Relaxed structures from a DFT study of these cases:
- tetrakis(ethylmethylamido)hafnium adsorbed on a full inhibitor layer of 3-hexyne (bound by hexyne → C6H9* + ½ H2; 3.2 per nm²) on bare Ru(0001)
- the reaction Hf(NEtMe)4 → C12H31HfN4* + H* (by C-H scission; Hf(NEtMe)4 = tetrakis(ethylmethylamido)hafnium) at a full inhibitor layer of 3-hexyne (bound by hexyne → C6H9* + ½ H2; 3.2 per nm²) on bare Ru(0001)
- the reaction Hf(NEtMe)4 → Hf(NEtMe)3* + NEtMe* (Hf(NEtMe)4 = tetrakis(ethylmethylamido)hafnium) at a full inhibitor layer of 3-hexyne (bound by hexyne → C6H9* + ½ H2; 3.2 per nm²) on bare Ru(0001)
- tetrakis(ethylmethylamido)hafnium adsorbed on a full inhibitor layer of 3-hexyne (bound by hexyne → C6H9* + ½ H2; 3.2 per nm²), less one molecule per cell, on bare Ru(0001)
- the reaction Hf(NEtMe)4 → C12H31HfN4* + H* (by C-H scission; Hf(NEtMe)4 = tetrakis(ethylmethylamido)hafnium) at a full inhibitor layer of 3-hexyne (bound by hexyne → C6H9* + ½ H2; 3.2 per nm²), less one molecule per cell, on bare Ru(0001)
- the reaction Hf(NEtMe)4 → Hf(NEtMe)3* + NEtMe* (Hf(NEtMe)4 = tetrakis(ethylmethylamido)hafnium) at a full inhibitor layer of 3-hexyne (bound by hexyne → C6H9* + ½ H2; 3.2 per nm²), less one molecule per cell, on bare Ru(0001)

They can include metastable forms and reference structures, such as a clean host or a free molecule. Learned potentials proposed many of the starting structures, and made any amorphous part.

A slab (C36H68HfN4Ru100), relaxed in r2SCAN+rVV10 with the first 50 atoms held:
209
Lattice="13.485 0 0 -6.7425 11.6784 0 0 0 32.5" pbc="T T F"
Ru 0 1.557 6
Ru 2.697 1.557 6
Ru 5.394 1.557 6
Ru 8.091 1.557 6
Ru 10.788 1.557 6
Ru -1.349 3.893 6
Ru 1.348 3.893 6
Ru 4.045 3.893 6
Ru 6.742 3.893 6
Ru 9.439 3.893 6
Ru -2.697 6.229 6
Ru 0 6.229 6
Ru 2.697 6.229 6
Ru 5.394 6.229 6
Ru 8.091 6.229 6
Ru -4.046 8.564 6
Ru -1.349 8.564 6
Ru 1.348 8.564 6
Ru 4.045 8.564 6
Ru 6.742 8.564 6
Ru -5.394 10.9 6
Ru -2.697 10.9 6
Ru 0 10.9 6
Ru 2.697 10.9 6
Ru 5.394 10.9 6
Ru 1.348 0.779 8.126
Ru 4.045 0.779 8.126
Ru 6.742 0.779 8.126
Ru 9.439 0.779 8.126
Ru 12.136 0.779 8.126
Ru 0 3.114 8.126
Ru 2.697 3.114 8.126
Ru 5.394 3.114 8.126
Ru 8.091 3.114 8.126
Ru 10.788 3.114 8.126
Ru -1.349 5.45 8.126
Ru 1.348 5.45 8.126
Ru 4.045 5.45 8.126
Ru 6.742 5.45 8.126
Ru 9.439 5.45 8.126
Ru -2.697 7.786 8.126
Ru 0 7.786 8.126
Ru 2.697 7.786 8.126
Ru 5.394 7.786 8.126
Ru 8.091 7.786 8.126
Ru -4.046 10.121 8.126
Ru -1.349 10.121 8.126
Ru 1.348 10.121 8.126
Ru 4.045 10.121 8.126
Ru 6.742 10.121 8.126
Ru -0.008 1.552 10.243
Ru 8.102 1.556 10.246
Ru 10.79 1.554 10.227
Ru -1.356 3.895 10.235
Ru 1.34 3.903 10.212
Ru 4.049 3.882 10.217
Ru 9.439 3.905 10.233
Ru -0.002 6.243 10.25
Ru 2.707 6.209 10.233
Ru -4.047 8.562 10.215
Ru -1.336 8.576 10.246
Ru 1.352 8.567 10.237
Ru 4.035 8.56 10.24
Ru 6.736 8.57 10.243
Ru -2.703 10.897 10.239
Ru 0.001 10.913 10.246
Ru 5.39 10.897 10.244
Ru 2.694 1.56 10.255
Ru 5.389 1.555 10.256
Ru 6.744 3.899 10.264
Ru -2.689 6.24 10.253
Ru 5.379 6.226 10.25
Ru 8.099 6.238 10.267
Ru -5.381 10.889 10.256
Ru 2.696 10.914 10.263
Ru 1.352 0.748 12.287
Ru 6.81 0.78 12.3
Ru 2.653 3.091 12.32
Ru 8.075 3.119 12.307
Ru 10.761 3.182 12.334
Ru 1.331 5.448 12.264
Ru -1.313 5.471 12.291
Ru 6.737 5.461 12.309
Ru 2.68 7.709 12.344
Ru 5.432 7.773 12.289
Ru 6.717 10.14 12.286
Ru -1.336 10.178 12.282
Ru 12.165 0.725 12.382
Ru 4.038 0.831 12.372
Ru 9.444 0.83 12.375
Ru 5.495 3.054 12.392
Ru 0.027 3.157 12.377
Ru 4.045 5.454 12.376
Ru 9.465 5.522 12.404
Ru -2.61 7.762 12.359
Ru -0.01 7.79 12.358
Ru 8.006 7.778 12.362
Ru 4.076 10.085 12.403
Ru -4.031 10.158 12.381
Ru 1.294 10.169 12.395
H 8.112 4.649 13.367
C -1.289 2.306 13.787
C 4.168 3.748 13.792
C -4.071 8.507 13.755
C 2.626 9.232 13.788
C 10.921 1.698 13.859
C 3.83 2.369 13.937
C -4.02 7.086 13.909
C 1.354 8.588 13.885
C -0.316 3.042 14.534
C 4.126 4.997 14.505
C -4.036 9.731 14.516
C 3.731 9.72 14.549
H -1.536 4.805 14.806
H 4.846 7.872 14.769
H 5.09 5.349 14.877
H 7.33 9.858 14.859
H 6.917 1.659 14.995
H 0.483 2.46 14.994
H 2.029 5.002 14.958
H -1.288 7.941 14.974
H -3.077 9.939 14.987
H 3.564 10.67 15.044
H 9.506 0.752 15.146
H 2.406 1.342 15.088
H 4.761 0.161 15.192
C 10.357 1.429 15.235
H 7.242 6.21 15.204
H -0.862 9.627 15.209
C 3.372 1.817 15.279
C -0.764 4.236 15.342
H 9.674 5.476 15.324
C 9.376 6.529 15.319
C 0.831 8.267 15.283
C 4.588 8.77 15.347
C -5.222 10.192 15.327
H 7.74 3.966 15.401
C 2.969 5.341 15.405
H -5.271 11.283 15.388
H 0.713 11.319 15.415
H 2.911 6.42 15.549
H 0.968 7.196 15.452
C -0.632 8.61 15.539
H 9.947 2.38 15.601
H 0.061 4.918 15.558
H 11.986 0.091 15.724
H 5.519 9.246 15.66
C 4.285 0.794 15.946
C 7.964 6.683 15.879
C 7.227 2.024 15.982
H 3.179 2.649 15.968
H 6.139 3.824 16.05
H -3.392 7.07 15.953
H 7.685 7.732 15.953
H 1.472 8.782 16.013
C 11.391 0.868 16.212
C 7.169 3.473 16.197
H -1.197 3.927 16.308
H 4.067 8.428 16.256
H 3.059 4.876 16.399
H -5.196 9.804 16.358
H 5.066 1.287 16.526
H 12.085 1.642 16.546
C 0.877 11.439 16.494
H 3.718 0.155 16.628
H -0.87 8.519 16.605
H 1.829 10.967 16.748
N 7.648 1.179 16.87
H 7.872 6.227 16.868
H 0.073 10.929 17.031
H 10.908 0.434 17.093
H 7.538 3.786 17.176
H 10.402 2.971 17.715
H 9.84 4.635 17.706
C 10.118 3.808 18.37
H 3.374 10.006 18.606
H 4.616 0.594 18.817
Hf 8.386 1.553 18.912
H 11.023 4.098 18.923
H 5.98 2.715 19.042
H 8.724 6.196 19.044
H 1.71 10.39 19.071
H 7.14 5.424 19.168
H 3.662 2.001 19.3
N 9.047 3.408 19.273
H 5.154 11.561 19.34
N 9.836 0.266 19.424
C 2.76 10.529 19.353
C 4.453 1.319 19.616
H 11.452 1.556 19.635
C 8.053 5.663 19.719
C 11.192 0.525 19.888
C 5.737 2.081 19.913
N 6.886 1.225 20.195
C 8.697 4.399 20.277
H 2.892 10.023 20.317
H 4.103 0.785 20.499
H 7.792 6.344 20.531
H 5.573 2.779 20.75
H 9.601 4.673 20.842
H 8.014 3.926 20.989
H -0.776 11.321 21.27
C 11.356 0.322 21.39
C 6.75 0.402 21.376
H 0.948 11.567 21.578
H 12.376 0.555 21.703
H 4.406 10.97 21.684
H 10.672 0.977 21.934
H 6.501 1.013 22.256

A slab (C36H68HfN4Ru100), relaxed in r2SCAN+rVV10 with the first 50 atoms held:
209
Lattice="13.485 0 0 -6.7425 11.6784 0 0 0 32.5" pbc="T T F"
Ru 0 1.557 6
Ru 2.697 1.557 6
Ru 5.394 1.557 6
Ru 8.091 1.557 6
Ru 10.788 1.557 6
Ru -1.349 3.893 6
Ru 1.348 3.893 6
Ru 4.045 3.893 6
Ru 6.742 3.893 6
Ru 9.439 3.893 6
Ru -2.697 6.229 6
Ru 0 6.229 6
Ru 2.697 6.229 6
Ru 5.394 6.229 6
Ru 8.091 6.229 6
Ru -4.046 8.564 6
Ru -1.349 8.564 6
Ru 1.348 8.564 6
Ru 4.045 8.564 6
Ru 6.742 8.564 6
Ru -5.394 10.9 6
Ru -2.697 10.9 6
Ru 0 10.9 6
Ru 2.697 10.9 6
Ru 5.394 10.9 6
Ru 1.348 0.779 8.126
Ru 4.045 0.779 8.126
Ru 6.742 0.779 8.126
Ru 9.439 0.779 8.126
Ru 12.136 0.779 8.126
Ru 0 3.114 8.126
Ru 2.697 3.114 8.126
Ru 5.394 3.114 8.126
Ru 8.091 3.114 8.126
Ru 10.788 3.114 8.126
Ru -1.349 5.45 8.126
Ru 1.348 5.45 8.126
Ru 4.045 5.45 8.126
Ru 6.742 5.45 8.126
Ru 9.439 5.45 8.126
Ru -2.697 7.786 8.126
Ru 0 7.786 8.126
Ru 2.697 7.786 8.126
Ru 5.394 7.786 8.126
Ru 8.091 7.786 8.126
Ru -4.046 10.121 8.126
Ru -1.349 10.121 8.126
Ru 1.348 10.121 8.126
Ru 4.045 10.121 8.126
Ru 6.742 10.121 8.126
Ru -0.007 1.55 10.248
Ru 8.104 1.555 10.242
Ru 10.789 1.551 10.226
Ru -1.355 3.894 10.236
Ru 1.348 3.895 10.233
Ru 4.043 3.88 10.22
Ru 6.751 3.899 10.24
Ru 9.433 3.909 10.225
Ru 2.708 6.208 10.237
Ru 5.377 6.227 10.25
Ru -4.048 8.563 10.215
Ru -1.335 8.576 10.245
Ru 1.352 8.566 10.237
Ru 4.037 8.559 10.241
Ru 6.735 8.568 10.245
Ru -2.704 10.893 10.238
Ru -0.001 10.912 10.246
Ru 2.692 1.56 10.253
Ru 5.396 1.558 10.256
Ru -2.689 6.238 10.252
Ru -0.003 6.239 10.251
Ru 8.1 6.242 10.268
Ru -5.382 10.891 10.257
Ru 2.694 10.912 10.263
Ru 5.387 10.899 10.252
Ru 1.352 0.755 12.295
Ru 6.819 0.772 12.296
Ru 8.068 3.119 12.303
Ru 10.742 3.175 12.322
Ru 1.328 5.449 12.268
Ru -1.317 5.473 12.291
Ru 6.736 5.454 12.301
Ru 2.683 7.71 12.341
Ru 5.432 7.77 12.291
Ru 6.714 10.14 12.288
Ru -1.342 10.181 12.282
Ru 12.161 0.727 12.382
Ru 4.056 0.826 12.36
Ru 9.44 0.828 12.379
Ru 2.629 3.075 12.362
Ru 5.48 3.059 12.36
Ru 0.016 3.154 12.385
Ru 4.052 5.456 12.382
Ru 9.459 5.525 12.403
Ru -2.608 7.765 12.357
Ru -0.008 7.786 12.357
Ru 8.016 7.776 12.36
Ru 4.074 10.081 12.407
Ru -4.043 10.155 12.379
Ru 1.291 10.161 12.397
H 8.105 4.651 13.368
C 12.114 2.366 13.775
C 4.092 3.772 13.757
C -4.032 8.512 13.758
C 2.616 9.235 13.792
C 10.884 1.665 13.856
C 4.062 2.348 13.9
C -4.02 7.092 13.915
C 1.358 8.564 13.887
C -0.413 3.11 14.53
C 4.141 4.995 14.512
C -4.061 9.74 14.515
C 3.721 9.718 14.556
H -1.566 4.936 14.708
H 4.855 7.879 14.779
H 6.74 1.865 14.895
H 5.127 5.268 14.892
H 7.311 9.653 14.86
H 0.346 2.526 15.037
H 2.053 5.102 14.999
H -1.23 7.704 14.99
H -3.118 10.021 14.986
H 3.557 10.669 15.049
H 1.93 1.32 15.111
H 9.499 0.714 15.186
C 10.349 1.398 15.247
H 7.265 6.2 15.249
H -0.953 9.417 15.209
H 0.124 11.467 15.162
H 4.4 0.732 15.286
C 4.013 1.757 15.299
C -0.85 4.337 15.29
H 9.711 5.488 15.333
C 9.398 6.537 15.329
C 0.855 8.208 15.283
C -5.287 10.106 15.316
H -5.455 11.181 15.341
C 3.019 5.379 15.437
H 1.076 7.151 15.449
C 4.575 8.77 15.36
H 7.999 3.959 15.464
H -0.005 4.981 15.543
C -0.629 8.429 15.546
H 9.943 2.348 15.621
H 3.019 6.454 15.614
H 12.013 0.087 15.689
H 5.492 9.256 15.695
C 2.596 1.765 15.853
C 7.134 2.104 15.89
C 7.995 6.671 15.914
H 4.662 2.35 15.96
H 2.255 2.785 16.033
H -3.368 7.086 15.952
H 7.708 7.716 16.01
H 1.456 8.765 16.016
H 6.37 4.056 16.052
C 11.418 0.851 16.195
C 7.317 3.525 16.203
H -1.356 4.067 16.232
C 0.456 11.46 16.207
H 4.043 8.412 16.256
H 1.376 10.872 16.256
H 3.106 4.879 16.414
H -5.216 9.755 16.357
H 12.106 1.636 16.514
H -0.85 8.324 16.614
N 7.448 1.141 16.696
H 2.516 1.192 16.78
H -0.303 10.977 16.827
H 7.929 6.203 16.901
H 10.963 0.399 17.083
H 7.69 3.704 17.213
H 10.405 2.844 17.712
H 9.807 4.486 17.888
H 4.623 0.909 18.049
H 2.715 9.621 18.058
C 10.083 3.586 18.452
H 1.149 10.267 18.568
Hf 8.282 1.254 18.744
H 3.72 2.263 18.733
C 2.197 10.148 18.872
H 4.764 10.708 18.921
C 4.39 1.436 18.977
H 6.105 2.721 18.967
H 11.756 1.489 19.144
H 10.96 3.825 19.07
N 2.818 11.435 19.169
N 8.99 3.064 19.259
H 7.081 5.083 19.255
H 8.663 5.866 19.3
H 3.85 0.754 19.635
C 5.664 1.956 19.629
C 4.167 11.249 19.672
H 2.197 9.495 19.755
N 6.674 0.932 19.885
C 7.96 5.264 19.877
C 11.602 0.871 20.029
C 8.583 3.95 20.34
H 12.581 0.667 20.466
H -1.284 11.001 20.544
H 5.424 2.485 20.565
H 4.128 10.594 20.556
H 11.014 1.444 20.75
H 7.649 5.857 20.739
C -0.447 11.628 20.875
H 7.868 3.41 20.968
H 9.456 4.168 20.974
H 0.399 10.973 21.087
H 5.997 0.432 21.815

A slab (C24H36Ru100), relaxed in r2SCAN+rVV10 with the first 50 atoms held:
160
Lattice="13.485 0 0 -6.7425 11.6784 0 0 0 25" pbc="T T F"
Ru 0 1.557 6
Ru 2.697 1.557 6
Ru 5.394 1.557 6
Ru 8.091 1.557 6
Ru 10.788 1.557 6
Ru -1.349 3.893 6
Ru 1.348 3.893 6
Ru 4.045 3.893 6
Ru 6.742 3.893 6
Ru 9.439 3.893 6
Ru -2.697 6.229 6
Ru 0 6.229 6
Ru 2.697 6.229 6
Ru 5.394 6.229 6
Ru 8.091 6.229 6
Ru -4.046 8.564 6
Ru -1.349 8.564 6
Ru 1.348 8.564 6
Ru 4.045 8.564 6
Ru 6.742 8.564 6
Ru -5.394 10.9 6
Ru -2.697 10.9 6
Ru 0 10.9 6
Ru 2.697 10.9 6
Ru 5.394 10.9 6
Ru 1.348 0.779 8.126
Ru 4.045 0.779 8.126
Ru 6.742 0.779 8.126
Ru 9.439 0.779 8.126
Ru 12.136 0.779 8.126
Ru 0 3.114 8.126
Ru 2.697 3.114 8.126
Ru 5.394 3.114 8.126
Ru 8.091 3.114 8.126
Ru 10.788 3.114 8.126
Ru -1.349 5.45 8.126
Ru 1.348 5.45 8.126
Ru 4.045 5.45 8.126
Ru 6.742 5.45 8.126
Ru 9.439 5.45 8.126
Ru -2.697 7.786 8.126
Ru 0 7.786 8.126
Ru 2.697 7.786 8.126
Ru 5.394 7.786 8.126
Ru 8.091 7.786 8.126
Ru -4.046 10.121 8.126
Ru -1.349 10.121 8.126
Ru 1.348 10.121 8.126
Ru 4.045 10.121 8.126
Ru 6.742 10.121 8.126
Ru 10.789 1.554 10.231
Ru -1.355 3.89 10.239
Ru 1.345 3.894 10.242
Ru 4.043 3.879 10.223
Ru 6.751 3.9 10.23
Ru 9.436 3.905 10.222
Ru 2.709 6.208 10.24
Ru -4.045 8.563 10.219
Ru 1.352 8.563 10.232
Ru 4.034 8.559 10.24
Ru 6.733 8.57 10.243
Ru -2.707 10.893 10.24
Ru -0.003 10.917 10.242
Ru 5.389 10.896 10.247
Ru -0.012 1.548 10.256
Ru 2.692 1.557 10.257
Ru 5.395 1.562 10.262
Ru 8.098 1.564 10.251
Ru -2.692 6.236 10.257
Ru -0.002 6.242 10.254
Ru 5.382 6.222 10.252
Ru 8.102 6.24 10.26
Ru -1.335 8.576 10.254
Ru -5.381 10.89 10.26
Ru 2.697 10.915 10.254
Ru 1.357 0.748 12.302
Ru 6.811 0.774 12.297
Ru 8.06 3.145 12.285
Ru 10.731 3.196 12.334
Ru 6.753 5.448 12.287
Ru -1.314 5.466 12.295
Ru 1.325 5.451 12.274
Ru 2.677 7.717 12.347
Ru 5.424 7.767 12.292
Ru 8.015 7.757 12.345
Ru 6.716 10.14 12.29
Ru -1.342 10.182 12.284
Ru 12.141 0.732 12.392
Ru 4.057 0.831 12.363
Ru 9.432 0.823 12.37
Ru 0.009 3.137 12.387
Ru 2.613 3.068 12.369
Ru 5.488 3.07 12.362
Ru 4.056 5.454 12.374
Ru 9.445 5.504 12.367
Ru -2.595 7.755 12.372
Ru -0.01 7.793 12.362
Ru -4.05 10.139 12.387
Ru 4.072 10.089 12.402
Ru 1.301 10.182 12.358
C 12.106 2.289 13.812
C 4.035 3.778 13.76
C -4.008 8.442 13.754
C 2.634 9.251 13.793
C 10.812 1.721 13.87
C 4.123 2.359 13.893
C 9.41 7.02 13.901
C 1.355 8.644 13.858
C -0.396 3.026 14.54
C 4.075 5.007 14.507
C -4.075 9.659 14.519
C 3.731 9.75 14.552
H -1.45 4.912 14.719
H 1.955 5.161 14.833
H 4.89 7.925 14.768
H 7.285 9.598 14.789
H 0.388 2.435 15.009
H 5.04 5.237 14.962
H -0.837 9.94 14.966
H -3.144 9.973 14.99
H 3.555 10.701 15.041
H 9.307 0.796 15.111
H 7.455 5.377 15.069
H -0.017 7.584 15.145
H 4.626 0.727 15.197
C 10.143 1.497 15.219
C 0.684 8.424 15.207
C 4.225 1.742 15.276
C -0.802 4.253 15.316
C 2.892 5.448 15.327
H 9.903 5.502 15.341
C 9.328 6.431 15.298
C -5.311 9.935 15.336
H 2.156 1.171 15.365
H 2.885 6.531 15.446
C 4.593 8.808 15.353
H 9.679 2.45 15.502
H -5.435 10.997 15.549
H 0.066 4.835 15.63
H 7.267 7.041 15.634
C 7.888 6.146 15.719
H 5.497 9.306 15.703
C -0.051 9.672 15.684
H 0.626 10.526 15.754
H 11.732 0.204 15.949
H 4.952 2.328 15.853
H 1.452 8.141 15.936
C 2.877 1.712 15.983
H -3.691 7.135 16
H 2.492 2.721 16.138
H -1.37 3.988 16.22
H 4.057 8.44 16.239
C 11.108 1.027 16.307
H 2.901 4.997 16.329
H -5.288 9.398 16.295
H 11.78 1.829 16.611
H -0.515 9.504 16.66
H 7.85 5.787 16.75
H 2.951 1.211 16.951
H 10.56 0.688 17.188
